Relaxed surfaces of LiAg2Cl3 (P-3m1)

Miller indices refer to the conventional cell with roughly a = 3.8 Å, c = 9.4 Å. A slab's termination, or an adsorbate's site, needn't be the most stable one. Unless it was free, the lattice is the bulk crystal's, which may come from another functional.

A (01-12) slab (10 Ag, 15 Cl and 5 Li atoms), relaxed in r2SCAN:
30
Lattice="3.7927 0 0 0 11.6361 0 0 0 25.4454" pbc="T T F"
Cl 3.156 3.882 6.995
Cl 0.744 8.054 7.051
Ag 2.605 6.313 7.413
Ag 1.356 2.157 7.481
Cl 0.006 11.62 7.488
Li 1.851 10.117 7.597
Ag 3.708 3.718 9.766
Ag 3.762 7.762 9.838
Cl 1.651 5.712 9.945
Cl 2.055 9.768 9.984
Li 3.769 0.009 10.12
Cl 1.921 1.75 10.186
Cl 0.033 0.032 12.673
Li 1.89 1.843 12.709
Cl 3.743 3.658 12.745
Ag 1.902 5.664 12.66
Cl 3.785 7.662 12.714
Ag 1.875 9.661 12.76
Cl 1.855 1.94 15.232
Li 0.004 3.683 15.298
Cl 1.725 5.556 15.439
Cl 2.113 9.615 15.475
Ag 0.02 7.57 15.59
Ag 0.061 11.608 15.652
Li 1.928 5.209 17.823
Ag 2.392 1.538 17.94
Cl 3.77 3.7 17.936
Ag 1.204 9.026 18.031
Cl 3.049 7.273 18.363
Cl 0.594 11.443 18.426

A (01-11) slab (20 Ag, 30 Cl and 10 Li atoms), relaxed in r2SCAN with the first 26 atoms held:
60
Lattice="7.5853 0 0 -1.8963 10.1506 0 0 0 29.9392" pbc="T T F"
Li 1.896 1.063 11.862
Li 5.689 1.063 11.862
Cl 0 2.763 12.437
Cl 3.793 2.763 12.437
Ag 1.896 4.726 12.923
Ag 5.689 4.726 12.923
Cl 0 6.67 13.416
Cl 3.793 6.67 13.416
Ag 1.896 8.613 13.908
Ag 5.689 8.613 13.908
Cl 1.896 0.425 14.394
Cl 5.689 0.425 14.394
Li 0 2.126 14.97
Li 3.793 2.126 14.97
Cl 1.896 3.826 15.545
Cl 5.689 3.826 15.545
Ag 0 5.789 16.031
Ag 3.793 5.789 16.031
Cl 1.896 7.732 16.524
Cl 5.689 7.732 16.524
Ag 0 9.676 17.016
Ag 3.793 9.676 17.016
Cl 0 1.488 17.502
Cl 3.793 1.488 17.502
Li 1.896 3.188 18.077
Li 5.689 3.188 18.077
Cl -0.056 5.04 7.058
Ag 5.801 6.685 7.73
Ag 1.706 6.643 7.755
Cl 3.746 8.066 8.014
Cl -0.026 8.843 8.18
Li 0.153 0.201 9.043
Li 3.657 0.165 9.017
Cl 5.695 1.594 9.237
Cl 1.925 1.893 9.382
Ag -0.073 3.695 9.424
Ag 3.853 3.639 9.865
Cl 1.882 5.547 10.32
Cl 5.647 5.497 10.292
Ag 0.003 7.481 10.625
Ag 3.77 7.511 10.759
Cl 5.695 9.448 11.278
Cl 1.893 9.492 11.289
Cl 0.004 4.91 18.65
Cl 3.787 4.954 18.661
Ag 5.712 6.891 19.18
Ag 1.893 6.921 19.315
Cl 0.014 8.855 19.619
Cl 3.835 8.905 19.647
Ag -0.061 0.612 20.074
Ag 3.866 0.557 20.515
Cl 1.867 2.358 20.557
Cl 5.683 2.657 20.703
Li 0.136 4.087 20.923
Li 3.64 4.051 20.896
Cl 1.922 5.559 21.759
Cl 5.736 6.336 21.925
Ag 3.68 7.717 22.209
Ag 0.19 7.759 22.184
Cl 1.952 9.362 22.881

A (01-13) slab (20 Ag, 30 Cl and 10 Li atoms), relaxed in r2SCAN with the first 22 atoms held:
60
Lattice="7.5853 0 0 -1.8963 13.7601 0 0 0 25.863" pbc="T T F"
Cl 0 11.983 10.893
Cl 3.793 11.983 10.893
Ag 1.896 10.012 11.347
Ag 5.689 10.012 11.347
Cl 0 8.056 11.785
Cl 3.793 8.056 11.785
Ag 1.896 6.1 12.224
Ag 5.689 6.1 12.224
Cl 0 4.129 12.677
Cl 3.793 4.129 12.677
Li 1.896 2.352 12.931
Li 5.689 2.352 12.931
Cl 0 0.575 13.186
Cl 3.793 0.575 13.186
Ag 0 12.364 13.639
Ag 3.793 12.364 13.639
Cl 1.896 10.408 14.078
Cl 5.689 10.408 14.078
Ag 0 8.452 14.516
Ag 3.793 8.452 14.516
Cl 1.896 6.481 14.97
Cl 5.689 6.481 14.97
Cl 0.104 2.795 7.058
Ag 1.795 1.085 7.681
Ag 5.871 1.263 7.676
Cl 2.013 13.508 7.941
Cl 5.705 12.757 8.045
Li 3.61 11.558 8.517
Cl 5.736 9.249 8.634
Cl 1.92 9.796 8.559
Li -0.227 11.073 8.637
Ag -0.078 7.482 9.087
Ag 3.636 7.657 9.095
Cl 1.786 5.776 9.332
Cl 5.473 5.515 9.448
Ag -0.067 3.77 9.606
Ag 3.687 3.743 9.938
Cl 5.752 1.774 10.437
Cl 1.941 1.868 10.378
Li 5.652 13.714 10.634
Li 3.829 0.141 10.708
Li -0.036 4.563 15.155
Li 3.829 4.75 15.229
Cl 5.626 2.93 15.426
Cl 1.852 2.836 15.485
Ag 0.106 0.961 15.925
Ag 3.859 0.934 16.257
Cl 4.009 12.949 16.415
Cl 0.11 12.688 16.531
Ag 5.846 10.807 16.768
Ag 1.974 10.982 16.776
Li 2.123 7.391 17.226
Cl 3.745 9.216 17.229
Li 5.872 6.907 17.346
Cl -0.023 8.669 17.304
Cl 3.777 5.707 17.818
Cl -0.116 4.957 17.922
Ag 5.507 3.441 18.187
Ag 1.998 3.619 18.182
Cl 3.688 1.909 18.805

A (11-23) slab (28 Ag, 42 Cl and 14 Li atoms), relaxed in r2SCAN with the first 30 atoms held:
84
Lattice="11.6361 0 0 -3.7085 12.6039 0 0 0 25.9014" pbc="T T F"
Cl 7.866 3.456 11.228
Cl 6.011 9.758 11.228
Cl 0.255 3.499 11.319
Cl -1.599 9.801 11.319
Cl 4.281 3.542 11.41
Cl 2.427 9.844 11.41
Li 6.073 1.787 12.135
Ag 9.887 1.768 12.095
Li 4.219 8.089 12.135
Ag 8.033 8.07 12.095
Ag 2.26 1.806 12.175
Ag 0.405 8.108 12.175
Cl 7.866 0.032 12.86
Cl 6.011 6.334 12.86
Cl 0.255 0.075 12.951
Cl 4.281 0.118 13.041
Cl -1.599 6.377 12.951
Cl 2.427 6.42 13.041
Ag 8.033 4.646 13.726
Ag 6.178 10.948 13.726
Ag 0.405 4.684 13.807
Li 4.219 4.665 13.767
Ag -1.449 10.986 13.807
Li 2.365 10.967 13.767
Cl 6.011 2.91 14.492
Cl 4.157 9.212 14.492
Cl 10.037 2.953 14.582
Cl 8.183 9.255 14.582
Cl 2.427 2.997 14.673
Cl 0.572 9.298 14.673
Cl 0.538 9.789 6.846
Cl 1.698 3.797 7.768
Li 7.683 5.243 7.798
Cl 9.561 4.02 8.022
Cl 6.05 3.727 8.071
Cl 8.132 10.023 8.052
Cl 4.277 10.17 8.144
Ag -1.082 11.072 8.245
Ag 1.808 11.409 8.152
Ag -0.025 2.287 8.753
Ag 3.791 2.869 8.808
Ag 2.274 8.6 8.822
Ag -1.809 8.342 8.916
Li 7.926 2.462 9.004
Li 5.938 8.695 9.063
Cl 7.606 6.816 9.506
Cl 2.366 0.611 9.572
Cl 9.849 0.635 9.581
Cl 0.253 7.08 9.576
Cl 6.277 0.571 9.676
Cl 4.142 6.887 9.822
Ag 2.198 5.085 10.034
Li 4.362 11.441 10.249
Ag 8.058 11.524 10.345
Ag 9.975 5.202 10.367
Li 5.891 5.242 10.612
Ag 0.455 11.48 10.687
Ag 7.983 1.274 15.215
Li 2.547 7.512 15.29
Ag -1.537 7.552 15.535
Ag 0.38 1.23 15.557
Li 4.076 1.313 15.653
Ag 6.24 7.669 15.868
Cl 4.296 5.867 16.08
Cl 2.161 12.183 16.226
Cl 8.185 5.674 16.325
Cl -1.411 12.119 16.32
Cl 6.072 12.143 16.33
Cl 0.832 5.938 16.395
Li 2.5 4.059 16.838
Li 0.512 10.292 16.898
Ag 10.247 4.412 16.985
Ag 6.164 4.154 17.079
Ag 4.647 9.885 17.094
Ag 8.463 10.467 17.149
Ag 6.63 1.345 17.749
Ag 9.52 1.683 17.657
Cl 4.161 2.584 17.757
Cl 0.306 2.731 17.85
Cl 2.388 9.027 17.831
Cl -1.123 8.734 17.879
Li 0.755 7.511 18.103
Cl 6.74 8.957 18.134
Cl 7.9 2.965 19.056
